Relaxed structures from a DFT study of an adatom of Bi on free-standing monolayer 1T-SnSe2

They can include metastable forms and reference structures, such as a clean host or a free molecule. Learned potentials proposed many of the starting structures, and made any amorphous part.

A slab (BiSe72Sn36, charge -1), relaxed in HSE06:
109
Lattice="22.9362 0 0 -11.4681 19.8634 0 0 0 19" pbc="T T F"
Se 3.917 4.477 7.029
Se 9.549 14.233 7.03
Se 1.964 1.13 7.096
Se 5.729 1.102 7.117
Se 9.561 1.093 7.143
Se 7.678 4.416 7.119
Se 1.899 7.744 7.15
Se 5.75 7.745 7.127
Se 9.569 7.718 7.134
Se 7.636 11.012 7.127
Se 11.483 11.007 7.12
Se 15.302 11.037 7.144
Se -5.714 14.347 7.124
Se -1.908 14.344 7.149
Se 13.378 14.352 7.117
Se -3.814 17.638 7.124
Se 11.471 17.599 7.097
Se -7.638 17.652 7.103
Se 17.173 0.988 7.226
Se 13.359 1.099 7.177
Se -0.035 4.415 7.215
Se 11.491 4.405 7.166
Se 15.286 4.417 7.194
Se 19.198 4.498 7.226
Se -1.904 7.748 7.184
Se 13.399 7.71 7.166
Se 17.196 7.746 7.178
Se -3.824 11.045 7.153
Se 0.002 11.046 7.162
Se 3.817 11.039 7.158
Se 1.904 14.34 7.162
Se 5.711 14.348 7.15
Se 3.806 17.638 7.185
Se -0.009 17.653 7.153
Se 7.628 17.686 7.216
Se 20.835 1.213 7.29
Sn 2.068 3.38 8.498
Sn 9.576 16.382 8.499
Sn 5.776 3.303 8.664
Sn 9.566 3.302 8.713
Sn 7.658 6.621 8.69
Sn 11.479 6.615 8.722
Sn -0.001 6.654 8.746
Sn 3.837 6.652 8.681
Sn -5.732 9.946 8.722
Sn -1.909 9.945 8.732
Sn 1.908 9.942 8.723
Sn 5.735 9.931 8.712
Sn 9.563 9.921 8.69
Sn 13.392 9.929 8.713
Sn -7.638 13.247 8.688
Sn -3.825 13.247 8.703
Sn -0.003 13.244 8.721
Sn 3.812 13.24 8.724
Sn 7.626 13.214 8.682
Sn 11.496 13.211 8.665
Sn 1.901 16.545 8.732
Sn 5.705 16.538 8.747
Sn -9.543 16.563 8.684
Sn -5.737 16.555 8.681
Sn -1.916 16.553 8.703
Sn -7.647 19.847 8.684
Sn -11.453 19.856 8.719
Sn -3.822 19.855 8.688
Sn -0.011 19.855 8.721
Sn 19.031 0.003 8.827
Sn 13.375 3.295 8.76
Sn 17.155 3.338 8.768
Sn -1.954 3.381 8.826
Sn 15.302 6.633 8.76
Sn -3.838 6.662 8.778
Sn 3.781 19.857 8.778
Se 3.811 2.247 10.196
Se 1.943 5.489 10.223
Se 5.744 5.508 10.228
Se 9.57 12.135 10.228
Se -7.656 15.437 10.244
Se 7.686 15.436 10.224
Se 11.428 15.44 10.196
Se -5.728 18.775 10.243
Se 7.632 2.218 10.261
Se 11.438 2.204 10.293
Se 9.547 5.524 10.267
Se 13.368 5.524 10.302
Se -1.902 5.614 10.35
Se 0.032 8.843 10.308
Se 3.832 8.821 10.275
Se 7.654 8.824 10.258
Se 11.457 8.834 10.267
Se -3.83 8.874 10.308
Se 15.279 8.856 10.293
Se -5.733 12.149 10.271
Se 1.917 12.135 10.291
Se 5.745 12.134 10.276
Se 13.363 12.146 10.262
Se -1.914 12.155 10.284
Se -0.015 15.443 10.284
Se 3.826 15.414 10.308
Se -3.83 15.454 10.261
Se -9.377 18.657 10.323
Se 1.868 18.744 10.308
Se -1.919 18.754 10.271
Se 15.173 2.169 10.36
Se 17.177 5.638 10.36
Se 5.655 18.704 10.351
Se 19.067 2.236 10.521
Se -0.052 2.424 10.53
Se 9.343 18.698 10.531
Bi 21.179 1.015 11.971

A slab (BiSe72Sn36, charge -2, net moment 1 μB), relaxed in r2SCAN+rVV10:
109
Lattice="22.8928 0 0 -11.4464 19.8258 0 0 0 19" pbc="T T F"
Se 9.531 1.088 7.507
Se 13.366 1.093 7.501
Se 7.623 4.402 7.512
Se 11.455 4.411 7.496
Se 15.268 4.4 7.505
Se -1.9 7.695 7.512
Se 1.91 7.699 7.513
Se 5.722 7.69 7.49
Se 9.55 7.697 7.488
Se 13.352 7.692 7.485
Se 17.181 7.698 7.489
Se -3.816 11.022 7.476
Se 0.009 11.029 7.482
Se 3.811 11.019 7.47
Se 7.643 11.023 7.481
Se 11.445 11.022 7.493
Se 15.269 11.027 7.486
Se -5.725 14.318 7.519
Se -1.899 14.315 7.492
Se 1.901 14.305 7.484
Se 5.729 14.32 7.507
Se 9.535 14.309 7.55
Se -3.815 17.63 7.529
Se -0.006 17.626 7.489
Se 3.828 17.627 7.517
Se 5.725 1.089 7.579
Se 17.177 1.078 7.568
Se 2.019 1.152 7.607
Se 20.884 1.159 7.612
Se -0.006 4.4 7.628
Se 3.821 4.413 7.567
Se 19.1 4.411 7.565
Se 13.364 14.321 7.559
Se 11.457 17.506 7.595
Se -7.645 17.639 7.632
Se 7.633 17.638 7.622
Sn -11.44 19.822 8.65
Sn 5.753 3.319 9.138
Sn 9.55 3.307 9.091
Sn 13.354 3.305 9.085
Sn 17.152 3.314 9.129
Sn -3.827 6.647 9.093
Sn 3.838 6.649 9.096
Sn 7.644 6.609 9.081
Sn 11.452 6.605 9.069
Sn 15.26 6.607 9.075
Sn 0.005 6.651 9.132
Sn -5.715 9.912 9.059
Sn -1.904 9.924 9.065
Sn 1.913 9.924 9.064
Sn 5.724 9.912 9.057
Sn 9.544 9.9 9.07
Sn 13.357 9.901 9.071
Sn -7.602 13.179 9.093
Sn -3.804 13.21 9.072
Sn 0.003 13.215 9.061
Sn 3.81 13.207 9.062
Sn 7.607 13.177 9.083
Sn 11.449 13.182 9.116
Sn -5.688 16.5 9.146
Sn -1.896 16.515 9.081
Sn 1.9 16.513 9.073
Sn 5.691 16.496 9.13
Sn -3.769 19.819 9.114
Sn 0.004 19.819 9.078
Sn 3.777 19.816 9.101
Sn -1.943 3.401 9.241
Sn 1.955 3.404 9.237
Sn -9.475 16.433 9.23
Sn 9.478 16.429 9.222
Sn -7.525 19.814 9.244
Sn 7.531 19.808 9.241
Se 7.64 8.807 10.649
Se 11.445 8.787 10.648
Se 15.275 8.805 10.647
Se -1.892 12.127 10.648
Se 1.901 12.122 10.643
Se 5.713 12.097 10.65
Se 7.658 2.195 10.695
Se 11.459 2.193 10.664
Se 15.236 2.19 10.685
Se 5.739 5.538 10.684
Se 9.56 5.525 10.658
Se 13.346 5.516 10.653
Se 17.166 5.54 10.678
Se -1.964 5.627 10.735
Se 1.973 5.636 10.738
Se -3.828 8.83 10.655
Se 3.828 8.832 10.656
Se 0.011 8.85 10.675
Se -5.706 12.089 10.656
Se 9.525 12.091 10.667
Se 13.372 12.096 10.672
Se -7.574 15.297 10.739
Se 7.559 15.296 10.728
Se -3.77 15.388 10.688
Se 0 15.396 10.654
Se 3.79 15.386 10.676
Se -1.875 18.72 10.673
Se 1.887 18.724 10.667
Se 5.597 18.715 10.737
Se 3.853 2.21 10.777
Se 19.065 2.206 10.776
Se 11.456 15.375 10.759
Se -5.594 18.73 10.751
Se 0.004 2.752 11.048
Se 9.069 18.443 11.036
Se -9.076 18.451 11.025
Bi 22.877 0.013 11.53

A slab (BiSe72Sn36, charge -2, net moment 1 μB), relaxed in r2SCAN+rVV10:
109
Lattice="22.8928 0 0 -11.4464 19.8258 0 0 0 19" pbc="T T F"
Se 9.531 1.093 7.488
Se 13.367 1.098 7.491
Se 7.622 4.411 7.501
Se 11.456 4.419 7.488
Se 15.268 4.407 7.504
Se -1.903 7.699 7.518
Se 1.908 7.706 7.518
Se 5.72 7.698 7.493
Se 9.548 7.705 7.491
Se 13.351 7.698 7.49
Se 17.18 7.702 7.495
Se -3.818 11.023 7.479
Se 0.008 11.031 7.489
Se 3.809 11.023 7.482
Se 7.64 11.028 7.493
Se 11.442 11.025 7.502
Se 15.266 11.028 7.491
Se -5.728 14.317 7.512
Se -1.899 14.314 7.487
Se 1.902 14.306 7.488
Se 5.728 14.322 7.517
Se -3.817 17.631 7.51
Se -0.005 17.628 7.477
Se 3.828 17.629 7.515
Se 5.722 1.095 7.558
Se 17.176 1.082 7.566
Se 2.013 1.157 7.596
Se 20.879 1.162 7.609
Se -0.01 4.406 7.625
Se 3.817 4.422 7.557
Se 19.098 4.417 7.566
Se 9.531 14.31 7.557
Se 13.36 14.321 7.559
Se 11.452 17.508 7.591
Se -7.65 17.641 7.618
Se 7.63 17.641 7.624
Sn 0.003 -0.001 8.644
Sn 5.751 3.323 9.121
Sn 9.548 3.31 9.076
Sn 13.353 3.309 9.077
Sn 17.15 3.318 9.129
Sn 7.642 6.613 9.078
Sn 11.45 6.608 9.069
Sn 15.258 6.61 9.079
Sn -3.829 6.651 9.098
Sn 0.003 6.655 9.136
Sn 3.836 6.653 9.096
Sn -5.717 9.915 9.065
Sn -1.906 9.928 9.072
Sn 1.911 9.927 9.073
Sn 5.722 9.916 9.068
Sn 9.542 9.904 9.08
Sn 13.355 9.904 9.078
Sn -7.603 13.182 9.093
Sn -3.806 13.213 9.069
Sn 0.001 13.219 9.064
Sn 3.808 13.211 9.073
Sn 7.605 13.18 9.096
Sn 11.447 13.186 9.123
Sn -5.689 16.504 9.13
Sn -1.898 16.519 9.067
Sn 1.898 16.517 9.069
Sn 5.688 16.5 9.135
Sn -3.771 19.823 9.09
Sn 0.002 19.823 9.061
Sn 3.775 19.82 9.096
Sn -1.945 3.404 9.24
Sn 1.954 3.408 9.228
Sn -9.477 16.437 9.224
Sn 9.475 16.433 9.225
Sn -7.526 19.818 9.225
Sn 7.529 19.812 9.239
Se -0.006 15.404 10.649
Se 7.655 2.196 10.675
Se 11.455 2.195 10.65
Se 15.232 2.193 10.68
Se 5.737 5.536 10.677
Se 9.557 5.524 10.653
Se 13.343 5.516 10.652
Se 17.163 5.542 10.681
Se -1.965 5.628 10.738
Se 1.972 5.636 10.735
Se -3.83 8.833 10.662
Se 3.825 8.832 10.663
Se 7.638 8.807 10.656
Se 11.444 8.788 10.654
Se 15.273 8.807 10.653
Se 0.009 8.852 10.683
Se -5.707 12.096 10.657
Se -1.896 12.134 10.65
Se 1.897 12.127 10.652
Se 5.71 12.1 10.662
Se 9.524 12.094 10.678
Se 13.372 12.101 10.676
Se -7.573 15.305 10.731
Se 7.557 15.302 10.735
Se -3.773 15.396 10.676
Se 3.785 15.393 10.681
Se -5.595 18.736 10.73
Se -1.879 18.726 10.654
Se 1.882 18.73 10.658
Se 5.594 18.722 10.737
Se 3.853 2.212 10.761
Se 19.064 2.209 10.775
Se 11.457 15.381 10.76
Se 0.006 2.756 11.042
Se 9.068 18.449 11.034
Se -9.074 18.458 11.013
Bi 22.88 0.017 11.523

A slab (BiSe72Sn36, charge -2, net moment 1 μB), relaxed in r2SCAN+rVV10:
109
Lattice="22.8928 0 0 -11.4464 19.8258 0 0 0 19" pbc="T T F"
Se 3.891 4.445 7.064
Se 7.662 4.399 7.139
Se 15.225 4.427 7.113
Se 5.738 7.736 7.137
Se 9.545 7.707 7.133
Se 7.617 10.989 7.136
Se 11.469 10.99 7.14
Se 9.543 14.233 7.062
Se 1.907 1.093 7.18
Se 5.72 1.096 7.164
Se 9.541 1.094 7.178
Se 13.343 1.093 7.172
Se 17.179 1.058 7.207
Se -0.025 4.411 7.204
Se 11.439 4.393 7.15
Se 19.121 4.421 7.207
Se -1.899 7.726 7.193
Se 1.901 7.727 7.162
Se 13.362 7.723 7.151
Se 17.172 7.726 7.173
Se -3.808 11.022 7.193
Se -0.008 11.018 7.19
Se 3.814 11.016 7.174
Se 15.27 11.016 7.179
Se -5.71 14.331 7.193
Se -1.912 14.322 7.198
Se 1.901 14.326 7.189
Se 5.707 14.319 7.161
Se 13.359 14.326 7.164
Se -7.63 17.622 7.19
Se -3.819 17.606 7.193
Se -0.003 17.613 7.193
Se 3.808 17.609 7.193
Se 7.615 17.643 7.204
Se 11.455 17.629 7.18
Se 20.938 1.133 7.326
Sn 2.06 3.388 8.582
Sn 9.543 16.347 8.579
Sn 5.769 3.304 8.717
Sn 9.546 3.299 8.745
Sn 13.329 3.298 8.738
Sn 17.062 3.366 8.658
Sn 3.838 6.644 8.716
Sn 7.643 6.611 8.717
Sn 11.448 6.608 8.727
Sn 15.256 6.633 8.739
Sn 5.725 9.913 8.741
Sn 9.543 9.902 8.717
Sn 13.363 9.91 8.746
Sn 7.612 13.181 8.715
Sn 11.47 13.178 8.717
Sn -1.911 3.384 8.804
Sn -3.823 6.644 8.779
Sn 0.014 6.646 8.773
Sn -5.719 9.925 8.766
Sn -1.905 9.924 8.777
Sn 1.909 9.925 8.761
Sn -7.623 13.218 8.765
Sn -3.815 13.22 8.778
Sn -0.001 13.218 8.775
Sn 3.807 13.212 8.76
Sn -9.523 16.507 8.769
Sn -5.722 16.521 8.778
Sn -1.91 16.52 8.778
Sn 1.901 16.515 8.776
Sn 5.699 16.492 8.773
Sn -11.396 19.798 8.78
Sn -7.61 19.821 8.769
Sn -3.812 19.819 8.764
Sn -0.008 19.817 8.766
Sn 3.783 19.816 8.779
Sn 7.562 19.791 8.806
Se 3.819 2.241 10.287
Se 7.633 2.224 10.331
Se 11.443 2.214 10.335
Se 15.231 2.216 10.326
Se 1.938 5.494 10.292
Se 5.734 5.505 10.288
Se 9.538 5.506 10.307
Se 13.357 5.505 10.307
Se 17.145 5.527 10.326
Se 3.833 8.809 10.327
Se 7.636 8.81 10.302
Se 11.448 8.813 10.308
Se 15.252 8.81 10.335
Se 5.736 12.103 10.327
Se 9.546 12.107 10.288
Se 13.338 12.103 10.332
Se 7.659 15.403 10.291
Se 11.414 15.4 10.286
Se -1.896 5.567 10.38
Se -3.82 8.827 10.36
Se 0.017 8.821 10.359
Se -5.72 12.114 10.357
Se -1.908 12.114 10.359
Se 1.917 12.111 10.353
Se -7.641 15.42 10.356
Se -3.822 15.424 10.36
Se 0.002 15.423 10.359
Se 3.817 15.403 10.358
Se -9.476 18.688 10.383
Se -5.728 18.733 10.356
Se -1.905 18.722 10.356
Se 1.893 18.721 10.359
Se 5.675 18.684 10.382
Se 19.02 2.24 10.495
Se 0.029 2.285 10.512
Se 9.487 18.661 10.515
Bi 21.019 1.083 11.938

A slab (BiSe72Sn36, charge -2, net moment 3 μB), relaxed in r2SCAN+rVV10:
109
Lattice="22.8928 0 0 -11.4464 19.8258 0 0 0 19" pbc="T T F"
Se 3.888 4.451 6.997
Se 9.537 14.238 7.002
Se 1.892 1.079 7.085
Se 5.732 1.093 7.082
Se 9.54 1.095 7.11
Se 13.347 1.098 7.123
Se 17.157 1.066 7.128
Se -0.045 4.411 7.122
Se 7.663 4.403 7.072
Se 11.452 4.4 7.105
Se 15.254 4.412 7.112
Se 19.103 4.435 7.128
Se -1.912 7.715 7.137
Se 1.905 7.719 7.096
Se 5.733 7.729 7.072
Se 9.554 7.703 7.077
Se 13.364 7.71 7.106
Se 17.169 7.719 7.123
Se -3.81 11.02 7.132
Se -0.008 11.023 7.129
Se 3.81 11.019 7.106
Se 7.621 11 7.073
Se 11.465 10.991 7.074
Se 15.27 11.018 7.112
Se -5.718 14.322 7.122
Se -1.907 14.319 7.133
Se 1.897 14.322 7.129
Se 5.715 14.318 7.098
Se 13.366 14.317 7.085
Se -7.634 17.625 7.11
Se -3.815 17.617 7.121
Se -0.002 17.617 7.132
Se 3.81 17.625 7.138
Se 11.461 17.65 7.086
Se 7.603 17.66 7.123
Se 20.952 1.121 7.226
Sn 2.045 3.385 8.514
Sn 9.538 16.368 8.522
Sn 5.765 3.303 8.642
Sn 3.835 6.641 8.647
Sn 11.469 13.185 8.645
Sn 3.836 0 8.681
Sn 15.234 0.004 8.723
Sn 19.002 0.003 8.73
Sn 9.548 3.302 8.682
Sn 13.342 3.302 8.704
Sn 17.124 3.331 8.679
Sn 20.945 3.369 8.73
Sn 0.007 6.628 8.703
Sn 7.644 6.611 8.654
Sn 11.45 6.608 8.681
Sn 15.259 6.622 8.704
Sn 19.061 6.632 8.722
Sn -5.724 9.923 8.707
Sn -1.908 9.917 8.716
Sn 1.907 9.92 8.692
Sn 5.725 9.913 8.672
Sn 9.544 9.903 8.656
Sn 13.362 9.909 8.684
Sn -7.625 13.217 8.69
Sn -3.816 13.22 8.712
Sn -0.002 13.219 8.713
Sn 3.81 13.215 8.694
Sn 7.614 13.187 8.65
Sn -9.528 16.505 8.683
Sn -5.723 16.523 8.704
Sn -1.91 16.522 8.711
Sn 1.905 16.521 8.716
Sn 5.711 16.507 8.705
Sn -11.405 19.802 8.659
Sn -3.811 19.823 8.688
Sn -0.008 19.823 8.706
Se 3.832 2.227 10.213
Se 1.947 5.501 10.224
Se 5.723 5.507 10.217
Se 7.635 8.81 10.24
Se 9.539 12.117 10.22
Se 7.653 15.39 10.228
Se 11.438 15.395 10.218
Se 7.629 2.215 10.255
Se 11.432 2.208 10.28
Se 15.225 2.207 10.293
Se -1.907 5.548 10.312
Se 9.535 5.509 10.251
Se 13.346 5.513 10.273
Se 17.148 5.538 10.293
Se -3.822 8.824 10.299
Se 0.016 8.813 10.289
Se 3.83 8.802 10.256
Se 11.444 8.815 10.252
Se 15.252 8.823 10.281
Se -5.731 12.124 10.287
Se -1.905 12.117 10.294
Se 1.911 12.114 10.284
Se 5.738 12.109 10.258
Se 13.343 12.113 10.257
Se -7.646 15.417 10.278
Se -3.822 15.425 10.291
Se 0 15.419 10.294
Se 3.822 15.407 10.29
Se -9.528 18.721 10.271
Se -5.727 18.741 10.277
Se -1.918 18.729 10.286
Se 1.894 18.725 10.299
Se 5.689 18.705 10.313
Se 19.024 2.234 10.378
Se 0.008 2.252 10.367
Se 9.501 18.695 10.369
Bi 21.246 0.956 12.003

A slab (BiSe72Sn36, charge +2, net moment 1 μB), relaxed in HSE06:
109
Lattice="22.9362 0 0 -11.4681 19.8634 0 0 0 19" pbc="T T F"
Se 2.046 1.181 7.12
Se 20.89 1.181 7.121
Se 11.468 17.5 7.12
Se 5.795 1.128 7.15
Se 9.572 1.098 7.189
Se 13.365 1.098 7.19
Se 17.141 1.128 7.151
Se 7.68 4.434 7.155
Se 11.469 4.415 7.167
Se 15.257 4.434 7.156
Se 3.874 4.455 7.151
Se 19.062 4.455 7.152
Se -1.897 7.718 7.228
Se 1.897 7.718 7.228
Se 5.737 7.741 7.19
Se 9.558 7.725 7.167
Se 13.379 7.725 7.168
Se 17.2 7.741 7.192
Se -3.817 11.039 7.227
Se 0 11.035 7.24
Se 3.817 11.039 7.226
Se 7.634 11.026 7.191
Se 11.468 10.996 7.158
Se 15.303 11.026 7.192
Se -1.912 14.346 7.24
Se 1.912 14.346 7.24
Se 9.548 14.281 7.153
Se 13.389 14.28 7.153
Se -5.733 14.361 7.229
Se 5.734 14.362 7.228
Se -3.836 17.647 7.227
Se 0 17.649 7.225
Se 3.836 17.648 7.228
Se 0 4.346 7.293
Se -7.704 17.69 7.293
Se 7.705 17.69 7.294
Sn 0 -0.001 8.391
Sn 3.944 0.089 8.708
Sn 18.993 0.089 8.709
Sn 9.578 3.318 8.74
Sn 13.358 3.318 8.741
Sn 2.049 3.371 8.708
Sn 5.811 3.355 8.716
Sn 17.126 3.355 8.718
Sn 20.888 3.371 8.709
Sn 7.662 6.636 8.741
Sn 11.468 6.621 8.737
Sn 15.274 6.636 8.742
Sn 9.552 9.91 8.742
Sn 13.384 9.91 8.743
Sn 11.468 13.154 8.719
Sn 9.574 16.404 8.709
Sn 13.363 16.404 8.709
Sn 7.689 0.002 8.764
Sn 11.468 -0.001 8.771
Sn 15.248 0.002 8.764
Sn 0 6.648 8.814
Sn -3.846 6.658 8.766
Sn 3.846 6.658 8.764
Sn -5.733 9.932 8.773
Sn -1.91 9.941 8.799
Sn 1.911 9.941 8.798
Sn 5.734 9.932 8.772
Sn -7.625 13.204 8.767
Sn -3.814 13.239 8.799
Sn 0 13.243 8.81
Sn 3.814 13.239 8.799
Sn 7.626 13.204 8.766
Sn -5.71 16.539 8.815
Sn -1.904 16.547 8.798
Sn 1.904 16.547 8.798
Sn 5.711 16.539 8.815
Se 3.859 2.228 10.294
Se 7.653 2.221 10.308
Se 11.468 2.213 10.321
Se 15.283 2.221 10.309
Se 19.078 2.227 10.295
Se -1.931 5.495 10.332
Se 1.932 5.495 10.331
Se 5.75 5.517 10.308
Se 9.56 5.519 10.304
Se 13.376 5.519 10.304
Se 17.186 5.517 10.309
Se 3.828 8.827 10.35
Se 7.651 8.825 10.322
Se 11.468 8.825 10.305
Se 15.285 8.825 10.323
Se 9.565 12.125 10.31
Se 13.371 12.125 10.311
Se -7.675 15.444 10.332
Se 7.675 15.444 10.332
Se 11.468 15.409 10.296
Se -5.743 18.789 10.331
Se -1.91 18.765 10.349
Se 1.91 18.765 10.35
Se 5.744 18.789 10.332
Se 0.001 2.251 10.41
Se -3.827 8.827 10.351
Se 0 8.829 10.375
Se -5.737 12.136 10.352
Se -1.914 12.138 10.372
Se 1.914 12.137 10.371
Se 5.738 12.135 10.351
Se -3.822 15.45 10.375
Se 3.822 15.449 10.375
Se 0 15.453 10.371
Se -9.519 18.739 10.41
Se 9.52 18.739 10.41
Bi 0 0.001 11.88

A slab (BiSe72Sn36, charge +2, net moment 1 μB), relaxed in HSE06:
109
Lattice="22.9362 0 0 -11.4681 19.8634 0 0 0 19" pbc="T T F"
Se 7.659 4.412 7.034
Se 11.45 4.411 7.026
Se 3.911 4.467 6.972
Se 15.204 4.464 6.957
Se 5.737 7.743 7.04
Se 9.553 7.727 7.016
Se 13.373 7.743 7.026
Se 7.631 11.025 7.041
Se 11.477 11.026 7.035
Se 9.555 14.244 6.974
Se 5.719 1.094 7.097
Se 9.554 1.088 7.08
Se 13.391 1.091 7.087
Se -1.911 7.689 7.148
Se 1.896 7.722 7.1
Se 17.219 7.722 7.086
Se -3.816 11.036 7.116
Se -0.005 11.036 7.122
Se 3.808 11.045 7.094
Se 15.303 11.046 7.08
Se -1.912 14.346 7.125
Se -5.734 14.354 7.118
Se 1.909 14.351 7.124
Se 5.729 14.362 7.103
Se 13.38 14.365 7.098
Se -3.829 17.652 7.119
Se 0.003 17.651 7.117
Se 1.833 1.075 7.222
Se 17.275 1.074 7.204
Se -0.061 4.365 7.213
Se 19.176 4.366 7.203
Se -7.68 17.677 7.155
Se 3.854 17.674 7.151
Se 7.658 17.734 7.216
Se 11.453 17.738 7.223
Se 21.028 1.102 7.453
Sn 2.11 3.427 8.498
Sn 17.006 3.424 8.485
Sn 9.555 16.323 8.501
Sn 5.796 3.316 8.614
Sn 9.557 3.311 8.621
Sn 13.318 3.316 8.6
Sn 7.658 6.629 8.594
Sn 11.455 6.629 8.586
Sn 3.857 6.674 8.618
Sn 15.256 6.672 8.599
Sn 5.733 9.933 8.634
Sn 9.556 9.917 8.595
Sn 13.38 9.932 8.621
Sn 7.617 13.187 8.62
Sn 11.494 13.186 8.616
Sn 3.865 0 8.719
Sn 15.244 0 8.708
Sn -3.846 6.662 8.706
Sn 0.019 6.662 8.716
Sn -5.736 9.949 8.658
Sn -1.913 9.945 8.696
Sn 1.91 9.949 8.672
Sn -7.633 13.235 8.664
Sn -3.82 13.246 8.687
Sn -0.006 13.246 8.692
Sn 3.807 13.235 8.674
Sn -9.535 16.516 8.72
Sn -5.725 16.548 8.698
Sn -1.913 16.549 8.688
Sn 1.899 16.548 8.699
Sn 5.708 16.517 8.719
Sn -3.81 19.857 8.664
Sn -0.016 19.857 8.659
Sn -1.915 3.389 8.855
Sn -11.405 19.828 8.872
Sn 7.576 19.828 8.857
Se 13.374 5.521 10.147
Se 7.648 2.218 10.208
Se 11.469 2.219 10.201
Se 3.833 2.257 10.198
Se 15.278 2.258 10.184
Se 1.955 5.504 10.198
Se 5.741 5.522 10.161
Se 9.559 5.53 10.164
Se 17.153 5.504 10.183
Se 3.83 8.824 10.217
Se 7.657 8.821 10.172
Se 11.459 8.821 10.164
Se 15.282 8.821 10.201
Se -5.74 12.135 10.24
Se 1.912 12.138 10.25
Se 5.741 12.134 10.218
Se 9.557 12.131 10.163
Se 13.372 12.131 10.209
Se 7.679 15.419 10.201
Se 11.431 15.416 10.2
Se -1.911 18.767 10.24
Se -1.917 5.571 10.331
Se -3.846 8.834 10.259
Se 0.016 8.836 10.268
Se -1.915 12.143 10.26
Se -7.649 15.428 10.267
Se -3.821 15.448 10.259
Se -0.005 15.45 10.261
Se 3.824 15.432 10.27
Se -9.513 18.735 10.343
Se 5.685 18.739 10.333
Se -5.718 18.774 10.267
Se 1.894 18.777 10.261
Se 19.097 2.217 10.533
Se 0 2.213 10.55
Se 9.553 18.758 10.551
Bi 21.011 1.113 12.043

A slab (BiSe72Sn36, charge +1), relaxed in HSE06:
109
Lattice="22.9362 0 0 -11.4681 19.8634 0 0 0 19" pbc="T T F"
Se 3.901 4.459 7.034
Se 15.214 4.456 7.042
Se 9.555 14.254 7.034
Se 5.735 1.096 7.129
Se 9.556 1.085 7.131
Se 13.376 1.095 7.132
Se 7.659 4.413 7.096
Se 11.455 4.413 7.099
Se 1.904 7.729 7.13
Se 5.74 7.736 7.096
Se 9.556 7.723 7.089
Se 13.372 7.734 7.098
Se 17.206 7.729 7.132
Se 3.806 11.043 7.131
Se 7.637 11.022 7.096
Se 11.474 11.021 7.096
Se 15.305 11.043 7.13
Se 5.724 14.347 7.13
Se 13.385 14.347 7.128
Se 1.871 1.059 7.19
Se 17.238 1.054 7.194
Se -0.059 4.403 7.194
Se 19.173 4.405 7.194
Se -1.913 7.699 7.172
Se -3.824 11.041 7.155
Se -0.003 11.041 7.155
Se -5.73 14.343 7.154
Se -1.913 14.345 7.161
Se 1.903 14.343 7.155
Se -7.668 17.668 7.168
Se -3.819 17.652 7.154
Se -0.007 17.652 7.156
Se 3.842 17.668 7.173
Se 7.623 17.711 7.193
Se 11.486 17.711 7.19
Se 21.022 1.103 7.397
Sn 2.074 3.405 8.557
Sn 17.042 3.401 8.569
Sn 9.554 16.362 8.558
Sn 3.863 -0.001 8.728
Sn 15.247 -0.001 8.733
Sn 5.783 3.312 8.663
Sn 9.556 3.307 8.684
Sn 13.33 3.311 8.668
Sn 7.655 6.626 8.66
Sn 11.458 6.626 8.662
Sn -3.845 6.657 8.733
Sn 0.019 6.658 8.731
Sn 3.848 6.664 8.664
Sn 15.264 6.662 8.668
Sn -5.735 9.945 8.706
Sn -1.913 9.939 8.727
Sn 1.91 9.946 8.706
Sn 5.73 9.932 8.683
Sn 9.556 9.919 8.66
Sn 13.381 9.932 8.683
Sn -7.635 13.234 8.704
Sn -3.821 13.243 8.724
Sn -0.005 13.243 8.725
Sn 3.808 13.234 8.706
Sn 7.62 13.197 8.664
Sn 11.49 13.197 8.662
Sn -9.537 16.516 8.727
Sn -5.729 16.548 8.725
Sn -1.913 16.548 8.724
Sn 1.902 16.548 8.727
Sn 5.71 16.515 8.731
Sn -3.812 19.855 8.705
Sn -0.014 19.855 8.707
Sn -1.913 3.398 8.797
Sn -11.396 19.82 8.792
Sn 7.567 19.819 8.797
Se 3.855 2.235 10.235
Se 15.25 2.231 10.243
Se 1.952 5.533 10.237
Se 5.736 5.519 10.214
Se 9.555 5.53 10.232
Se 13.374 5.519 10.219
Se 17.16 5.538 10.243
Se 7.655 8.821 10.231
Se 11.455 8.821 10.231
Se 9.556 12.134 10.214
Se 7.651 15.403 10.237
Se 11.459 15.405 10.235
Se 7.64 2.213 10.256
Se 11.468 2.213 10.258
Se -1.911 5.559 10.328
Se -3.845 8.829 10.294
Se 0.021 8.829 10.294
Se 3.826 8.821 10.256
Se 15.284 8.823 10.257
Se -5.739 12.137 10.281
Se -1.913 12.143 10.292
Se 1.912 12.136 10.282
Se 5.74 12.137 10.256
Se 13.37 12.138 10.255
Se -7.658 15.43 10.291
Se -3.821 15.446 10.291
Se -0.006 15.446 10.292
Se 3.831 15.428 10.295
Se -9.525 18.74 10.323
Se 5.697 18.736 10.328
Se -5.726 18.778 10.292
Se -1.914 18.762 10.282
Se 1.898 18.776 10.295
Se 0.008 2.212 10.471
Se 19.101 2.213 10.473
Se 9.555 18.747 10.471
Bi 21.025 1.101 11.966
